Computed properties of LaIr2AsSi (I4mm)

This crystal was derived from LaIr2GeSi (I4mm; itself a constructed crystal) by replacing Ge by As.

Our DFT code relaxed the cell in r2SCAN, with our DFT code's soft PAW datasets, plane waves to 500 eV, Gaussian smearing of 0.1 eV. A copy was also relaxed with the hybrid HSE06 (our DFT code), PBEsol (our DFT code) and the machine-learned potential PET-OMat-S.

Computing times, on virtual CPUs of a shared AMD EPYC server
Method | k-points | One run
r2SCAN (our DFT code) | 9×9×9 | 60 s on 1 CPU
r2SCAN (VASP) | 9×9×9 | not given
PBEsol (our DFT code) | 9×9×9 | 29 s on 1 CPU
LAK (VASP) | 9×9×9 | not given
rMS-RPBEl (VASP) | 9×9×9 | not given
HSE06 (our DFT code) | 7×7×7 | 48 s on 4 CPUs
PET-OMat-S | n/a | under 1 s on 1 CPU
One run is the wall time to compute the 5-atom cell from scratch, at fixed geometry with those k-points, plus any analysis of its bands, orbitals and charges, which differs between methods.

HSE06 tends to make a metal's bands too wide and its moments too large, so a GGA is often nearer to measurement. The density of states is a broadened average over interpolated bands, and can be 20% or more from the value at the Fermi level itself.

The crystal is tetragonal (I4mm). Its primitive cell in POSCAR format:
LaIr2AsSi
1.0
0 -4.1369 0
-4.1369 0 0
2.0685 -2.0685 -5.2638
Si As La Ir
1 1 1 2
Direct
0.6288 0.3712 0.7424
0.3818 0.6182 0.2364
0.9973 0.0027 0.0054
0.7398 0.7602 0.5204
0.2398 0.2602 0.5204

Property | Method and value
Formation energy (eV/atom) | r2SCAN gives −0.960, HSE06 gives −1.063, PBEsol gives −0.899, PET-OMat-S gives −0.884
Volume per atom (Å³) | r2SCAN gives 18.02, HSE06 gives 17.71, PBEsol gives 17.59, PET-OMat-S gives 18.28
Bulk modulus (GPa) | PBEsol gives 160, PET-OMat-S gives 132
Density of states at E_F (states/eV per atom) | r2SCAN gives 0.35, HSE06 gives 0.26, PBEsol gives 0.37
Shear modulus (GPa) | PBEsol gives 94, PET-OMat-S gives 75
Debye temperature from elasticity (K) | PBEsol gives 359, PET-OMat-S gives 322
Highest phonon at Γ (cm⁻¹) | HSE06 gives 380, PBEsol gives 380, PET-OMat-S gives 365

It has no band gap in r2SCAN. It has none in HSE06 either.

At 0 K, PBEsol finds no imaginary vibration at the zone centre.